Relaxed structures: Ba(110) on TaN-ended Ta2N(10−11) (ε-Fe2N structure)

The metal film is strained to fit the substrate, and the learned potential PET-MAD placed it. DFT then relaxed the substrate's upper half and the film's two nearest planes, with the rest of the film rigid.

The strained film alone (32 Ba atoms), relaxed in r2SCAN+rVV10:
32
Lattice="-5.2859 4.9132 0 -13.0089 -14.7395 0 0 0 33.2519" pbc="T T F"
Ba -11.688 -12.805 16.836
Ba -5.147 -5.43 16.808
Ba -2.94 2.578 16.842
Ba -8.456 -9.134 16.852
Ba -12.695 -8.482 16.865
Ba -9.472 -4.826 16.912
Ba -1.96 -1.757 16.881
Ba -6.154 -1.188 16.87
Ba -10.064 -10.982 20.326
Ba -14.324 -10.372 20.339
Ba -6.809 -7.288 20.323
Ba -7.794 -2.989 20.348
Ba -0.31 0.037 20.308
Ba -4.569 0.682 20.332
Ba -11.077 -6.675 20.355
Ba -3.548 -3.614 20.357
Ba -11.656 -12.845 23.932
Ba -8.404 -9.161 23.932
Ba -12.673 -8.546 23.932
Ba -5.152 -5.476 23.932
Ba -9.421 -4.862 23.932
Ba -1.9 -1.791 23.932
Ba -6.169 -1.177 23.932
Ba -2.916 2.508 23.932
Ba -10.03 -11.003 27.474
Ba -14.299 -10.389 27.474
Ba -6.778 -7.318 27.474
Ba -11.047 -6.704 27.474
Ba -3.526 -3.633 27.474
Ba -7.795 -3.019 27.474
Ba -0.273 0.052 27.474
Ba -4.543 0.666 27.474

The substrate's slab alone (36 N and 72 Ta atoms), relaxed in r2SCAN+rVV10:
108
Lattice="-5.2859 4.9132 0 -13.0089 -14.7395 0 0 0 33.2519" pbc="T T F"
Ta -13.218 -13.109 5.5
Ta -11.287 -8.196 5.5
Ta -9.356 -3.283 5.5
Ta -7.426 1.63 5.5
Ta -13.908 -7.703 5.998
Ta -11.977 -2.789 5.998
Ta -4.76 -2.789 5.998
Ta -2.83 2.124 5.998
Ta -10.931 -10.792 6.497
Ta -9 -5.879 6.497
Ta -7.069 -0.966 6.497
Ta -5.138 3.947 6.497
N -16.089 -10.675 6.634
N -14.158 -5.761 6.634
N -6.941 -5.761 6.634
N -5.01 -0.848 6.634
Ta -13.994 -10.612 6.986
Ta -12.063 -5.699 6.986
Ta -10.133 -0.786 6.986
Ta -2.916 -0.786 6.986
N -12.498 -12.081 7.172
N -10.567 -7.167 7.172
N -8.636 -2.254 7.172
N -6.705 2.659 7.172
Ta -16.331 -8.73 7.468
Ta -9.115 -8.73 7.468
Ta -7.184 -3.817 7.468
Ta -5.253 1.096 7.468
N -14.188 -8.614 7.834
N -12.257 -3.701 7.834
N -5.041 -3.701 7.834
N -3.11 1.212 7.834
Ta -13.971 -13.416 8.128
Ta -12.04 -8.503 8.128
Ta -10.109 -3.59 8.128
Ta -8.179 1.324 8.128
Ta -16.311 -11.567 8.697
Ta -14.381 -6.654 8.697
Ta -7.164 -6.654 8.697
Ta -5.233 -1.741 8.697
Ta -12.046 -11.347 9.16
Ta -10.115 -6.433 9.16
Ta -8.184 -1.52 9.16
Ta -6.253 3.393 9.16
Ta -14.387 -9.472 9.782
Ta -12.456 -4.559 9.782
Ta -5.24 -4.559 9.782
Ta -3.309 0.354 9.782
N -12.249 -9.366 10.05
N -10.319 -4.453 10.05
N -8.388 0.46 10.05
N -1.171 0.46 10.05
Ta -17.314 -9.257 10.294
Ta -10.097 -9.257 10.294
Ta -8.167 -4.344 10.294
Ta -6.236 0.569 10.294
N -15.844 -10.788 10.627
N -13.914 -5.875 10.627
N -6.697 -5.875 10.627
N -4.766 -0.962 10.627
Ta -14.394 -12.321 10.945
Ta -12.463 -7.408 10.945
Ta -10.533 -2.495 10.945
Ta -3.316 -2.495 10.945
N -12.265 -12.243 11.16
N -10.334 -7.33 11.16
N -8.403 -2.417 11.16
N -6.473 2.496 11.16
Ta -15.417 -7.184 11.401
Ta -8.2 -7.184 11.401
Ta -6.269 -2.271 11.401
Ta -4.338 2.643 11.401
Ta -12.412 -10.283 11.96
Ta -10.482 -5.37 11.96
Ta -8.551 -0.457 11.96
Ta -1.334 -0.457 11.96
Ta -15.525 -9.997 12.6
Ta -13.594 -5.084 12.6
Ta -6.378 -5.084 12.6
Ta -4.447 -0.171 12.6
Ta -12.473 -13.091 13.153
Ta -10.542 -8.178 13.153
Ta -8.611 -3.265 13.153
Ta -6.68 1.648 13.153
N -15.625 -8.065 13.431
N -8.408 -8.065 13.431
N -6.478 -3.152 13.431
N -4.547 1.761 13.431
Ta -13.49 -8.063 13.544
Ta -11.559 -3.15 13.544
Ta -4.342 -3.15 13.544
Ta -2.412 1.763 13.544
N -11.937 -9.533 14.004
N -10.006 -4.619 14.004
N -8.076 0.294 14.004
N -0.859 0.294 14.004
Ta -10.444 -11.054 14.088
Ta -8.513 -6.141 14.088
Ta -6.582 -1.227 14.088
Ta -4.652 3.686 14.088
Ta -13.566 -10.84 14.406
Ta -11.636 -5.927 14.406
Ta -9.705 -1.014 14.406
Ta -2.488 -1.014 14.406
N -15.609 -11.157 14.549
N -13.679 -6.244 14.549
N -6.462 -6.244 14.549
N -4.531 -1.331 14.549

The strained film alone (32 Ba atoms), relaxed in r2SCAN+rVV10:
32
Lattice="-5.2859 4.9132 0 -13.0089 -14.7395 0 0 0 33.2519" pbc="T T F"
Ba -11.801 -12.944 16.518
Ba -8.548 -9.259 16.518
Ba -12.817 -8.645 16.518
Ba -5.296 -5.574 16.518
Ba -9.565 -4.96 16.518
Ba -2.044 -1.889 16.518
Ba -6.313 -1.275 16.518
Ba -3.061 2.41 16.518
Ba -10.191 -11.1 20.006
Ba -14.46 -10.486 20.006
Ba -6.939 -7.415 20.006
Ba -11.208 -6.801 20.006
Ba -3.686 -3.73 20.006
Ba -7.955 -3.116 20.006
Ba -0.434 -0.045 20.006
Ba -4.703 0.569 20.006
Ba -11.814 -12.939 23.583
Ba -8.562 -9.255 23.583
Ba -12.831 -8.64 23.583
Ba -5.31 -5.57 23.583
Ba -9.579 -4.956 23.583
Ba -2.058 -1.885 23.583
Ba -6.327 -1.271 23.583
Ba -3.075 2.414 23.583
Ba -10.188 -11.097 27.125
Ba -14.457 -10.483 27.125
Ba -6.936 -7.412 27.125
Ba -11.205 -6.798 27.125
Ba -3.684 -3.727 27.125
Ba -7.953 -3.113 27.125
Ba -0.432 -0.042 27.125
Ba -4.701 0.572 27.125
